Relaxed point defects in Ca2ScSbN4 (P2/c)

Each is one defect in a periodic cell, named by the atoms that it adds and removes. Nearby atoms may have rearranged, and its site needn't be the most stable one. Unless it was free, the lattice is the bulk crystal's, which may come from another functional.

One interstitial N atom (Ca24N49Sb12Sc12, charge +1), loosely relaxed in r2SCAN+rVV10:
97
Lattice="9.7642 0 5.515 7.7485 -6.5427 -5.2072 7.7485 6.5427 -5.2072" pbc="T T T"
Sb 14.827 0.882 -8.955
N 15.739 -0.737 -7.762
N 13.224 -2.403 -7.688
N 13.195 0.779 -7.712
Ca 11.138 -2.466 -6.48
Ca 11.118 0.849 -6.47
Ca 11.116 4.106 -6.5
Sb 14.036 -0.868 -6.391
Ca 16.963 0.851 -6.403
Sc 14.037 2.534 -6.401
Sb 19.893 -0.839 -6.324
N 9.051 -2.4 -5.275
N 9.036 4.129 -5.291
N 14.888 -2.411 -5.159
N 8.987 0.782 -5.214
N 12.32 -0.769 -5.087
N 14.804 0.763 -5.114
N 12.277 -4.115 -5.04
N 18.163 -0.76 -5.001
N 20.66 0.774 -5.008
N 12.258 2.433 -5.026
N 18.109 2.406 -4.955
N 8.889 -5.423 -4.733
Sc 7.27 -2.49 -3.861
Sb 7.271 0.869 -3.888
Sc 7.265 4.076 -3.891
Sc 13.124 -2.469 -3.769
Ca 10.18 -0.801 -3.822
Sb 13.094 0.871 -3.772
Ca 10.179 2.479 -3.826
Sc 13.101 4.058 -3.772
Ca 10.248 5.684 -3.796
Ca 16.02 -4.076 -3.735
Ca 10.284 -3.909 -3.711
Sc 18.941 -2.482 -3.698
Ca 16.022 -0.825 -3.727
Sb 18.931 0.861 -3.682
Ca 16.009 2.456 -3.743
Ca 21.827 -0.84 -3.62
N 8.039 -0.759 -2.561
N 5.585 0.783 -2.59
N 8.099 2.437 -2.618
N 11.377 -5.756 -2.453
N 8.033 -4.085 -2.544
N 13.934 -4.12 -2.514
N 5.468 -2.39 -2.492
N 13.868 -0.751 -2.458
N 13.924 2.424 -2.515
N 13.859 5.791 -2.453
N 11.334 -2.363 -2.355
N 19.689 -0.761 -2.353
N 11.382 0.783 -2.441
N 19.749 2.417 -2.416
N 11.311 4.142 -2.379
N 17.15 -2.415 -2.288
N 17.212 0.764 -2.341
N 17.091 4.068 -2.345
Ca 3.58 0.858 -1.398
Sb 6.324 -0.85 -1.232
Ca 9.232 0.849 -1.178
Sc 6.335 2.515 -1.236
Ca 9.226 4.082 -1.17
Ca 15.078 -5.701 -1.068
Sc 12.162 -4.05 -1.111
Sc 17.971 -3.946 -1.083
Ca 9.218 -2.452 -1.149
Ca 15.054 -2.451 -1.082
Sb 12.146 -0.837 -1.118
Ca 15.062 0.844 -1.076
Sc 12.137 2.489 -1.119
Ca 15.029 4.063 -1.083
Sb 17.981 -0.836 -1.018
Sc 17.977 2.455 -1.025
N 1.536 0.408 -0.482
N 7.122 -2.394 0.054
N 12.98 -2.417 0.127
N 4.59 -0.751 0.104
N 7.076 0.782 0.086
N 12.966 4.134 0.142
N 10.411 -0.756 0.202
N 12.918 0.781 0.194
N 16.272 -0.759 0.302
N 10.366 2.417 0.278
N 16.261 5.778 0.307
N 16.199 -4.122 0.379
N 16.201 2.427 0.367
Sb 5.354 0.873 1.423
Sc 11.206 -2.497 1.488
Ca 8.246 -0.819 1.462
Ca 14.119 -0.835 1.549
Sb 11.199 0.832 1.533
Ca 14.078 -4.042 1.584
Ca 14.115 2.494 1.561
N 11.952 -0.814 2.763
N 12.015 2.413 2.804
N 9.478 0.759 2.887
Sb 10.141 -1.013 4.057

One interstitial N atom (Ca24N49Sb12Sc12, charge +3), loosely relaxed in r2SCAN+rVV10:
97
Lattice="9.7642 0 5.515 7.7485 -6.5427 -5.2072 7.7485 6.5427 -5.2072" pbc="T T T"
Sb 15.006 0.869 -9.1
N 15.772 -0.767 -7.78
N 13.234 -2.418 -7.707
N 13.295 0.767 -7.75
Ca 11.137 -2.472 -6.491
Sb 14.071 -0.884 -6.464
Ca 11.129 0.821 -6.494
Ca 11.11 4.065 -6.536
Ca 17.004 0.825 -6.425
Sc 14.042 2.403 -6.425
Sb 19.891 -0.814 -6.316
N 9.052 -2.41 -5.26
N 9.071 4.131 -5.263
N 8.978 -5.749 -5.221
N 14.883 -2.441 -5.183
N 9.01 0.76 -5.203
N 12.322 -0.789 -5.126
N 14.83 0.697 -5.134
N 12.279 -4.126 -5.044
N 18.185 -0.754 -4.992
N 20.701 0.771 -5.015
N 12.272 2.424 -5.029
N 18.195 2.408 -4.975
N 14.895 3.659 -4.727
Sc 7.281 -2.49 -3.858
Sb 13.077 0.763 -3.889
Sb 7.282 0.891 -3.937
Sc 7.262 4.058 -3.903
Ca 10.179 -4.044 -3.822
Sc 13.106 -2.492 -3.785
Ca 10.179 -0.832 -3.808
Ca 10.152 2.447 -3.832
Sc 12.753 4.24 -3.829
Ca 10.081 5.761 -3.834
Ca 16.029 -4.108 -3.733
Sc 18.936 -2.482 -3.657
Ca 16.027 -0.916 -3.73
Sb 19.056 0.805 -3.666
Ca 16.386 2.095 -3.717
Ca 21.889 -0.844 -3.641
N 14.734 3.546 -3.396
N 14.11 2.5 -2.77
N 8.088 -4.106 -2.58
N 5.507 0.825 -2.605
N 8.077 2.406 -2.627
N 11.357 -5.752 -2.459
N 13.945 -4.103 -2.529
N 8.01 -0.769 -2.514
N 13.887 -0.714 -2.487
N 11.46 0.816 -2.465
N 13.78 5.855 -2.479
N 5.54 -2.372 -2.389
N 11.315 -2.388 -2.375
N 19.75 -0.795 -2.363
N 19.8 2.395 -2.424
N 11.277 4.137 -2.391
N 17.17 -2.437 -2.286
N 17.283 0.671 -2.277
N 17.248 4.097 -2.277
Sb 6.205 -0.65 -1.37
Ca 3.341 0.873 -1.286
Ca 9.215 0.826 -1.168
Sc 6.301 2.529 -1.242
Ca 9.203 4.078 -1.186
Ca 15.074 -5.69 -1.078
Sc 12.166 -4.03 -1.132
Ca 9.231 -2.479 -1.134
Ca 15.083 -2.464 -1.075
Sb 12.164 -0.836 -1.131
Ca 15.092 0.83 -1.056
Sc 12.056 2.508 -1.055
Ca 15.109 4.122 -1.108
Sc 17.979 -4.053 -1.024
Sb 18.006 -0.882 -1.005
Sc 18.022 2.501 -1.009
N 4.568 -0.744 0.039
N 13.003 -2.391 0.126
N 7.056 0.691 0.083
N 12.982 4.134 0.082
N 10.427 -0.76 0.206
N 12.928 0.799 0.16
N 10.368 2.422 0.241
N 16.269 -0.753 0.326
N 16.205 2.429 0.338
N 16.272 5.779 0.293
N 16.204 -4.112 0.389
Sb 5.333 0.906 1.447
Sc 11.217 -2.482 1.519
Ca 8.246 -0.919 1.537
Sb 11.189 0.843 1.53
Ca 14.122 -4.066 1.57
Ca 14.096 -0.82 1.554
Ca 14.098 2.497 1.554
N 11.98 -0.755 2.839
N 9.466 0.739 2.849
N 12.005 2.416 2.772
Sb 10.253 -0.856 4.18

One interstitial N atom (Ca24N49Sb12Sc12, charge -1), loosely relaxed in r2SCAN+rVV10:
97
Lattice="9.7642 0 5.515 7.7485 -6.5427 -5.2072 7.7485 6.5427 -5.2072" pbc="T T T"
Sb 14.874 0.885 -8.958
N 13.217 -2.424 -7.686
N 15.717 -0.77 -7.718
N 13.211 0.767 -7.708
Ca 11.143 -2.481 -6.48
Ca 11.125 0.842 -6.47
Ca 11.111 4.114 -6.488
Sb 14.043 -0.878 -6.394
Ca 16.974 0.844 -6.427
Sc 14.046 2.528 -6.399
Sb 19.895 -0.845 -6.335
N 9.067 -2.396 -5.269
N 9.021 4.063 -5.282
N 14.892 -2.423 -5.15
N 8.994 0.768 -5.213
N 12.326 -0.777 -5.087
N 14.809 0.757 -5.1
N 12.288 -4.126 -5.035
N 18.173 -0.762 -5.003
N 20.674 0.771 -4.998
N 12.259 2.426 -5.022
N 18.118 2.396 -4.959
N 8.915 -5.407 -4.636
Sc 7.277 -2.52 -3.865
Sb 7.281 0.855 -3.893
Sc 7.272 4.068 -3.899
Ca 10.172 5.798 -3.901
Sc 13.14 -2.484 -3.763
Ca 10.187 -0.809 -3.824
Sb 13.102 0.868 -3.768
Ca 10.178 2.503 -3.829
Sc 13.088 4.07 -3.775
Ca 16.055 -4.08 -3.703
Ca 10.279 -3.933 -3.72
Sc 18.935 -2.521 -3.65
Ca 16.04 -0.842 -3.723
Sb 18.937 0.843 -3.681
Ca 16.019 2.451 -3.744
Ca 21.836 -0.845 -3.621
N 8.049 -0.766 -2.558
N 5.594 0.771 -2.591
N 8.104 2.424 -2.614
N 8.024 -4.055 -2.501
N 13.947 -4.129 -2.514
N 5.461 -2.393 -2.477
N 13.878 -0.763 -2.455
N 13.935 2.42 -2.513
N 13.879 5.78 -2.453
N 11.414 -5.771 -2.435
N 11.343 -2.372 -2.352
N 19.712 -0.769 -2.356
N 11.389 0.78 -2.445
N 19.756 2.41 -2.413
N 11.308 4.158 -2.399
N 17.177 -2.434 -2.276
N 17.22 0.751 -2.348
N 17.114 4.072 -2.337
Ca 3.566 0.834 -1.396
Sb 6.332 -0.859 -1.231
Ca 9.241 0.846 -1.177
Sc 6.343 2.506 -1.231
Ca 9.235 4.093 -1.181
Ca 15.096 -5.713 -1.064
Sc 12.178 -4.06 -1.108
Ca 9.223 -2.457 -1.149
Ca 15.11 -2.495 -1.061
Sb 12.16 -0.847 -1.118
Ca 15.077 0.828 -1.081
Sc 12.142 2.503 -1.121
Ca 15.047 4.063 -1.086
Sb 17.991 -0.895 -1.02
Sc 17.988 2.449 -1.014
Sc 18.089 -4.187 -0.922
N 1.549 0.451 -0.568
N 7.132 -2.404 0.058
N 12.995 -2.427 0.123
N 4.622 -0.759 0.102
N 7.09 0.777 0.082
N 12.976 4.136 0.127
N 10.422 -0.765 0.19
N 12.925 0.775 0.182
N 16.275 -0.771 0.31
N 10.375 2.416 0.262
N 16.263 5.76 0.313
N 16.145 -4.121 0.403
N 16.198 2.408 0.361
Sb 5.371 0.861 1.425
Sc 11.214 -2.504 1.496
Ca 8.258 -0.83 1.461
Ca 14.13 -0.848 1.544
Sb 11.2 0.831 1.535
Ca 14.086 -4.056 1.597
Ca 14.123 2.483 1.555
N 11.983 -0.835 2.729
N 9.439 0.748 2.816
N 12.061 2.42 2.766
Sb 10.185 -0.984 4.079

One interstitial N atom (Ca24N49Sb12Sc12, charge -3), loosely relaxed in r2SCAN+rVV10:
97
Lattice="9.7642 0 5.515 7.7485 -6.5427 -5.2072 7.7485 6.5427 -5.2072" pbc="T T T"
Sb 15.039 0.861 -9.118
N 15.814 -0.79 -7.847
N 13.305 0.768 -7.804
N 13.245 -2.421 -7.731
Ca 11.157 -2.464 -6.504
Sb 14.106 -0.851 -6.495
Ca 17.039 0.82 -6.48
Ca 11.156 0.853 -6.502
Ca 11.174 4.096 -6.502
Sc 14.08 2.484 -6.43
Sb 19.887 -0.873 -6.335
N 14.953 0.74 -5.353
N 9.051 -2.398 -5.298
N 9.081 4.123 -5.283
N 9.015 -5.765 -5.238
N 14.885 -2.405 -5.181
N 12.338 -0.802 -5.165
N 9.005 0.789 -5.227
N 12.284 -4.139 -5.07
N 12.271 2.495 -5.147
N 18.165 -0.733 -4.994
N 20.696 0.762 -5.022
N 18.252 2.409 -5.032
Ca 10.215 -4.064 -3.866
Sc 7.273 -2.485 -3.894
Sb 13.095 0.814 -3.879
Sb 7.269 0.873 -3.914
Ca 16.272 2.475 -3.944
Sc 7.297 4.037 -3.9
Ca 10.229 5.691 -3.867
Sc 13.125 -2.474 -3.756
Ca 10.187 -0.82 -3.845
Ca 10.236 2.459 -3.795
Ca 15.997 -4.061 -3.704
Sc 18.922 -2.469 -3.661
Ca 15.975 -0.783 -3.732
Sb 18.988 0.85 -3.698
Sc 13.185 3.985 -3.714
Ca 21.872 -0.831 -3.632
N 14.662 2.732 -2.773
N 8.134 -4.107 -2.683
N 5.479 -2.39 -2.567
N 8.018 -0.75 -2.607
N 5.546 0.787 -2.571
N 8.097 2.417 -2.625
N 11.396 -5.77 -2.482
N 13.944 -4.165 -2.532
N 13.858 5.78 -2.451
N 11.315 -2.438 -2.422
N 17.265 0.776 -2.382
N 19.798 2.405 -2.428
N 11.209 4.184 -2.36
N 17.146 -2.386 -2.277
N 13.908 -0.987 -2.343
N 19.72 -0.759 -2.345
N 11.172 0.692 -2.329
N 17.253 4.164 -2.276
N 13.573 2.653 -2.018
Sb 6.312 -0.865 -1.262
Ca 3.416 0.84 -1.3
Sc 12.187 -4.037 -1.151
Ca 9.256 -2.435 -1.24
Ca 14.998 0.927 -1.219
Sc 6.308 2.499 -1.231
Ca 9.2 4.087 -1.167
Ca 15.07 -5.717 -1.079
Sb 12.129 -0.849 -1.145
Ca 9.165 0.816 -1.127
Sc 17.99 2.508 -1.056
Sc 17.997 -4.031 -1.035
Ca 15.084 -2.48 -1.037
Sb 17.982 -0.824 -1.04
Sc 11.982 2.498 -1.023
Ca 15.09 4.116 -1.036
N 7.176 -2.372 -0.077
N 4.615 -0.77 0.091
N 7.074 0.77 0.104
N 12.987 -2.419 0.163
N 10.397 -0.808 0.244
N 12.843 0.76 0.236
N 16.264 -0.715 0.269
N 16.209 2.413 0.348
N 12.904 4.209 0.253
N 16.298 5.791 0.305
N 16.217 -4.14 0.354
N 10.262 2.412 0.353
Sb 5.359 0.843 1.412
Sc 11.243 -2.477 1.514
Ca 8.249 -0.903 1.501
Ca 14.127 -0.802 1.528
Ca 14.09 2.483 1.522
Ca 14.132 -4.065 1.58
Sb 11.161 0.844 1.555
N 11.996 -0.743 2.85
N 12.021 2.42 2.801
N 9.464 0.754 2.878
Sb 10.276 -0.858 4.18

One interstitial N atom (Ca24N49Sb12Sc12, charge +2, atomic moments summing to 0.7 μB), loosely relaxed in r2SCAN+rVV10:
97
Lattice="9.7642 0 5.515 7.7485 -6.5427 -5.2072 7.7485 6.5427 -5.2072" pbc="T T T"
Sb 15.005 0.868 -9.091
N 15.782 -0.77 -7.784
N 13.291 0.761 -7.755
N 13.232 -2.419 -7.711
Ca 11.14 -2.467 -6.489
Sb 14.072 -0.883 -6.464
Ca 11.132 0.818 -6.491
Ca 11.119 4.065 -6.522
Ca 16.994 0.829 -6.411
Sc 14.042 2.42 -6.411
Sb 19.887 -0.817 -6.324
N 9.05 -2.409 -5.262
N 9.071 4.132 -5.257
N 8.977 -5.755 -5.221
N 14.886 -2.443 -5.178
N 9.005 0.759 -5.197
N 12.326 -0.788 -5.12
N 14.824 0.685 -5.146
N 12.252 2.415 -5.051
N 12.277 -4.121 -5.046
N 18.187 -0.757 -4.993
N 20.696 0.771 -5.009
N 18.205 2.4 -4.963
N 14.909 3.687 -4.807
Sc 7.275 -2.495 -3.858
Sb 13.083 0.795 -3.877
Sb 7.275 0.888 -3.927
Sc 7.267 4.057 -3.901
Ca 10.178 -4.046 -3.822
Sc 13.107 -2.489 -3.78
Ca 10.183 -0.831 -3.81
Ca 10.165 2.451 -3.829
Sc 12.817 4.22 -3.819
Ca 10.103 5.752 -3.833
Ca 16.029 -4.11 -3.735
Sc 18.94 -2.486 -3.663
Ca 16.026 -0.896 -3.733
Sb 19.038 0.814 -3.664
Ca 16.36 2.161 -3.7
Ca 21.889 -0.847 -3.65
N 14.721 3.551 -3.409
N 14.077 2.439 -2.747
N 8.09 -4.11 -2.591
N 5.508 0.821 -2.595
N 8.08 2.403 -2.625
N 11.344 -5.739 -2.453
N 13.949 -4.096 -2.526
N 8.011 -0.776 -2.513
N 13.883 -0.727 -2.484
N 11.444 0.804 -2.458
N 13.777 5.882 -2.47
N 5.525 -2.374 -2.412
N 11.304 -2.393 -2.373
N 19.75 -0.798 -2.364
N 19.804 2.396 -2.417
N 11.276 4.14 -2.387
N 17.169 -2.437 -2.292
N 17.283 0.681 -2.285
N 17.262 4.104 -2.268
Sb 6.206 -0.678 -1.351
Ca 3.343 0.873 -1.284
Ca 9.215 0.821 -1.167
Sc 6.303 2.531 -1.242
Ca 9.206 4.076 -1.185
Ca 15.07 -5.694 -1.078
Sc 12.162 -4.027 -1.131
Ca 9.22 -2.489 -1.12
Ca 15.08 -2.462 -1.078
Sb 12.162 -0.841 -1.138
Ca 15.087 0.832 -1.068
Sc 12.071 2.514 -1.076
Ca 15.102 4.107 -1.131
Sc 17.981 -4.051 -1.027
Sb 18.007 -0.878 -1.013
Sc 18.027 2.502 -1.005
N 4.563 -0.737 0.049
N 13.005 -2.39 0.132
N 7.051 0.699 0.085
N 12.985 4.136 0.083
N 10.431 -0.763 0.209
N 12.927 0.794 0.162
N 10.37 2.419 0.237
N 16.274 -0.752 0.319
N 16.207 2.427 0.339
N 16.276 5.776 0.289
N 16.204 -4.116 0.383
Sc 11.225 -2.48 1.527
Ca 8.232 -0.936 1.536
Sb 11.189 0.848 1.528
Sb 5.328 0.914 1.454
Ca 14.098 2.494 1.548
Ca 14.124 -4.068 1.575
Ca 14.102 -0.819 1.555
N 11.99 -0.751 2.839
N 9.466 0.739 2.847
N 12.01 2.419 2.775
Sb 10.258 -0.858 4.176

One interstitial N atom (Ca24N49Sb12Sc12, charge -2, atomic moments summing to 0.8 μB), loosely relaxed in r2SCAN+rVV10:
97
Lattice="9.7642 0 5.515 7.7485 -6.5427 -5.2072 7.7485 6.5427 -5.2072" pbc="T T T"
Sb 15.029 0.86 -9.113
N 15.811 -0.779 -7.827
N 13.302 0.77 -7.793
N 13.239 -2.422 -7.73
Ca 11.147 -2.468 -6.508
Sb 14.097 -0.869 -6.507
Ca 11.147 0.85 -6.511
Ca 17.025 0.824 -6.457
Ca 11.174 4.087 -6.486
Sc 14.084 2.499 -6.432
Sb 19.887 -0.87 -6.335
N 9.047 -2.402 -5.291
N 14.879 0.717 -5.274
N 9.08 4.126 -5.279
N 9.005 -5.764 -5.23
N 14.877 -2.408 -5.182
N 12.33 -0.798 -5.158
N 9.001 0.788 -5.227
N 12.285 -4.136 -5.063
N 12.286 2.441 -5.088
N 18.166 -0.729 -4.994
N 20.695 0.768 -5.025
N 18.257 2.415 -5.029
Ca 10.204 -4.068 -3.86
Sc 7.269 -2.484 -3.897
Ca 10.175 -0.828 -3.853
Sb 13.076 0.763 -3.899
Sb 7.27 0.875 -3.906
Ca 16.284 2.484 -3.928
Sc 7.295 4.041 -3.901
Ca 10.227 5.698 -3.859
Sc 13.115 -2.502 -3.783
Ca 10.23 2.468 -3.797
Ca 16 -4.065 -3.711
Sc 18.927 -2.469 -3.66
Ca 16.004 -0.789 -3.736
Sb 18.994 0.853 -3.695
Sc 13.188 3.972 -3.698
Ca 21.876 -0.829 -3.642
N 14.633 2.634 -2.804
N 8.12 -4.116 -2.659
N 8.025 -0.75 -2.605
N 5.546 0.784 -2.567
N 8.1 2.418 -2.622
N 11.395 -5.764 -2.475
N 13.947 -4.142 -2.53
N 5.477 -2.404 -2.545
N 13.867 5.774 -2.453
N 11.329 -2.422 -2.426
N 13.89 -0.848 -2.419
N 11.245 0.708 -2.387
N 17.273 0.779 -2.376
N 19.806 2.418 -2.429
N 11.214 4.186 -2.36
N 17.147 -2.384 -2.279
N 19.726 -0.762 -2.346
N 17.249 4.16 -2.287
N 13.563 2.611 -2.019
Sb 6.317 -0.864 -1.257
Ca 3.411 0.838 -1.294
Sc 12.186 -4.035 -1.154
Ca 9.259 -2.438 -1.237
Ca 15.023 0.934 -1.181
Sc 6.312 2.491 -1.24
Ca 9.201 4.087 -1.167
Ca 15.072 -5.714 -1.081
Ca 15.078 -2.451 -1.069
Sb 12.127 -0.835 -1.14
Ca 9.185 0.823 -1.146
Sc 17.996 2.511 -1.053
Ca 15.086 4.093 -1.066
Sc 17.992 -4.033 -1.035
Sb 17.987 -0.825 -1.043
Sc 11.986 2.514 -1.014
N 7.176 -2.376 -0.07
N 13 -2.392 0.133
N 4.618 -0.776 0.096
N 7.076 0.772 0.099
N 10.402 -0.797 0.223
N 12.84 0.758 0.239
N 12.907 4.21 0.247
N 16.266 -0.72 0.273
N 10.263 2.41 0.347
N 16.297 5.785 0.301
N 16.214 -4.127 0.35
N 16.216 2.421 0.355
Sb 5.36 0.836 1.417
Sc 11.247 -2.469 1.514
Ca 8.257 -0.891 1.49
Ca 14.127 -0.802 1.542
Ca 14.09 2.483 1.524
Ca 14.135 -4.062 1.57
Sb 11.162 0.849 1.559
N 12.022 2.421 2.802
N 11.996 -0.749 2.854
N 9.465 0.754 2.877
Sb 10.273 -0.859 4.175

One interstitial Ca atom (Ca25N48Sb12Sc12, charge +2), loosely relaxed in r2SCAN+rVV10:
97
Lattice="9.7642 0 5.515 7.7485 -6.5427 -5.2072 7.7485 6.5427 -5.2072" pbc="T T T"
Sb 15.02 0.835 -9.092
N 15.785 -0.765 -7.77
N 13.233 -2.409 -7.703
N 13.304 0.767 -7.745
Ca 11.142 -2.47 -6.497
Ca 11.155 0.828 -6.486
Sb 14.065 -0.867 -6.443
Ca 16.989 0.828 -6.388
Sc 14.064 2.488 -6.435
Ca 11.198 4.078 -6.4
Sb 19.885 -0.867 -6.316
N 9.053 -2.413 -5.261
N 9.057 4.129 -5.273
N 8.992 -5.785 -5.221
N 14.889 -2.415 -5.174
N 8.988 0.778 -5.222
N 12.261 -4.113 -5.053
N 12.339 -0.773 -5.105
N 14.819 0.73 -5.123
N 18.175 -0.774 -4.989
N 20.66 0.765 -4.993
N 12.298 2.407 -5.03
N 18.138 2.356 -4.9
Sc 7.224 -2.493 -3.966
Ca 10.182 -4.112 -3.901
Ca 10.22 -0.798 -3.898
Sb 7.279 0.88 -3.882
Sc 7.274 4.054 -3.88
Sc 13.101 -2.491 -3.79
Sb 13.066 0.83 -3.777
Ca 10.183 2.472 -3.822
Ca 10.181 5.705 -3.819
Ca 16.033 -4.022 -3.736
Sc 18.955 -2.5 -3.676
Ca 16.04 -0.903 -3.734
Sb 18.967 0.816 -3.662
Sc 13.101 4.037 -3.747
Ca 21.866 -0.847 -3.619
Ca 15.883 2.081 -3.605
N 8.087 -4.161 -2.659
N 8.011 -0.723 -2.608
N 8.101 2.421 -2.618
N 13.934 -4.141 -2.519
N 5.487 -2.41 -2.483
N 13.876 -0.765 -2.464
N 5.543 0.785 -2.548
N 13.915 2.397 -2.494
N 11.361 -5.756 -2.437
N 11.337 -2.406 -2.391
N 19.72 -0.772 -2.352
N 11.377 0.758 -2.442
N 19.824 2.401 -2.384
N 11.325 4.126 -2.393
N 13.821 5.78 -2.405
N 17.168 -2.426 -2.283
N 17.24 0.722 -2.317
N 17.161 4.157 -2.251
Ca 9.136 -2.455 -1.658
Ca 3.399 0.834 -1.291
Sb 6.294 -0.821 -1.246
Ca 9.229 0.833 -1.169
Sc 6.317 2.508 -1.241
Ca 9.233 4.073 -1.189
Sc 12.134 -4.044 -1.119
Ca 15.064 -2.475 -1.096
Sb 12.163 -0.842 -1.132
Sc 12.143 2.496 -1.112
Ca 15.074 4.059 -1.055
Ca 15.022 -5.678 -0.991
Sc 17.99 -4.057 -1.036
Sb 17.993 -0.866 -1.025
Ca 15.038 0.804 -1.006
Sc 17.997 2.49 -1.005
N 7.156 -2.367 0.017
N 4.6 -0.754 0.125
N 7.044 0.806 0.072
N 12.975 4.128 0.144
N 13.02 -2.414 0.155
N 10.491 -0.721 0.202
N 12.929 0.772 0.205
N 16.27 -0.779 0.301
N 10.366 2.414 0.269
N 16.269 5.779 0.309
N 16.205 -4.127 0.362
N 16.209 2.412 0.363
Ca 9.229 -2.407 0.787
Sb 5.286 0.904 1.423
Sb 11.207 0.879 1.528
Ca 14.178 -4.112 1.614
Ca 14.178 -0.803 1.588
Ca 14.118 2.482 1.589
Sc 11.54 -2.498 1.67
Ca 7.985 -0.509 1.678
N 12.032 2.412 2.798
N 12 -0.772 2.872
N 9.5 0.782 2.881
Sb 10.25 -0.847 4.205

One interstitial Sc atom (Ca24N48Sb12Sc13, charge +3), loosely relaxed in r2SCAN+rVV10:
97
Lattice="9.7642 0 5.515 7.7485 -6.5427 -5.2072 7.7485 6.5427 -5.2072" pbc="T T T"
Sb 15.033 0.838 -9.164
N 15.78 -0.75 -7.77
N 13.28 0.748 -7.8
N 13.24 -2.413 -7.704
Sc 14.044 2.481 -6.882
Ca 11.137 -2.478 -6.499
Sb 14.083 -0.897 -6.471
Ca 11.152 0.827 -6.479
Ca 11.171 4.097 -6.475
Ca 16.99 0.855 -6.373
Sb 19.883 -0.806 -6.261
N 9.051 -2.41 -5.286
N 9.001 -5.76 -5.238
N 14.875 -2.394 -5.164
N 9.023 0.778 -5.191
N 9.092 4.137 -5.244
N 12.286 -0.839 -5.11
N 14.832 0.715 -5.148
N 12.276 -4.122 -5.043
N 18.18 -0.737 -4.969
N 20.684 0.768 -4.999
N 12.349 2.384 -4.995
N 18.166 2.418 -4.927
Sc 14.271 2.513 -4.427
Sc 7.282 -2.433 -3.979
Sb 7.283 0.878 -3.883
Sc 7.281 4.048 -3.869
Ca 10.188 -4.066 -3.843
Sc 13.102 -2.561 -3.778
Ca 10.096 -0.873 -3.807
Ca 10.202 2.484 -3.791
Ca 10.097 5.764 -3.812
Ca 16.039 -4.068 -3.726
Sc 18.945 -2.489 -3.668
Ca 16.038 -0.831 -3.719
Sb 12.874 0.508 -3.681
Ca 21.877 -0.849 -3.632
Sb 19.012 0.834 -3.644
Sc 12.889 4.428 -3.618
Ca 16.504 2.465 -3.418
N 8.108 -4.122 -2.673
N 8.015 -0.753 -2.563
N 8.106 2.423 -2.604
N 13.947 -4.118 -2.512
N 5.477 -2.382 -2.549
N 5.55 0.784 -2.549
N 13.993 2.475 -2.454
N 11.391 -5.763 -2.431
N 11.314 -2.419 -2.364
N 13.837 -0.811 -2.427
N 19.744 -0.767 -2.352
N 11.312 0.728 -2.403
N 19.799 2.416 -2.386
N 11.279 4.176 -2.359
N 13.871 5.826 -2.42
N 17.166 -2.403 -2.292
N 17.273 0.728 -2.279
N 17.213 4.174 -2.229
Sb 6.311 -0.803 -1.262
Ca 3.391 0.852 -1.286
Ca 9.225 -2.476 -1.165
Ca 9.213 0.831 -1.151
Sc 6.324 2.494 -1.234
Ca 9.222 4.08 -1.153
Ca 15.093 -5.695 -1.077
Sc 12.14 -4.05 -1.127
Ca 15.075 -2.469 -1.087
Ca 15.064 0.838 -1.058
Sc 12.152 2.511 -1.093
Sc 17.993 -4.043 -1.046
Sb 12.107 -0.903 -1.047
Sb 18.006 -0.856 -1.031
Ca 15.097 4.106 -1.037
Sc 18.073 2.504 -0.905
N 7.142 -2.317 -0.019
N 4.565 -0.729 0.102
N 7.062 0.777 0.102
N 12.967 4.142 0.134
N 12.989 -2.404 0.155
N 10.42 -0.778 0.242
N 12.896 0.766 0.179
N 16.279 -0.75 0.294
N 10.378 2.419 0.261
N 16.297 5.782 0.305
N 16.208 -4.125 0.362
N 16.22 2.423 0.377
Sb 5.356 0.923 1.431
Ca 14.067 -4.064 1.496
Ca 8.29 -0.826 1.493
Sb 11.194 0.877 1.544
Sc 11.274 -2.446 1.567
Ca 14.131 -0.8 1.57
Ca 14.118 2.474 1.583
N 12.027 2.425 2.788
N 11.994 -0.759 2.857
N 9.486 0.77 2.865
Sb 10.277 -0.841 4.182
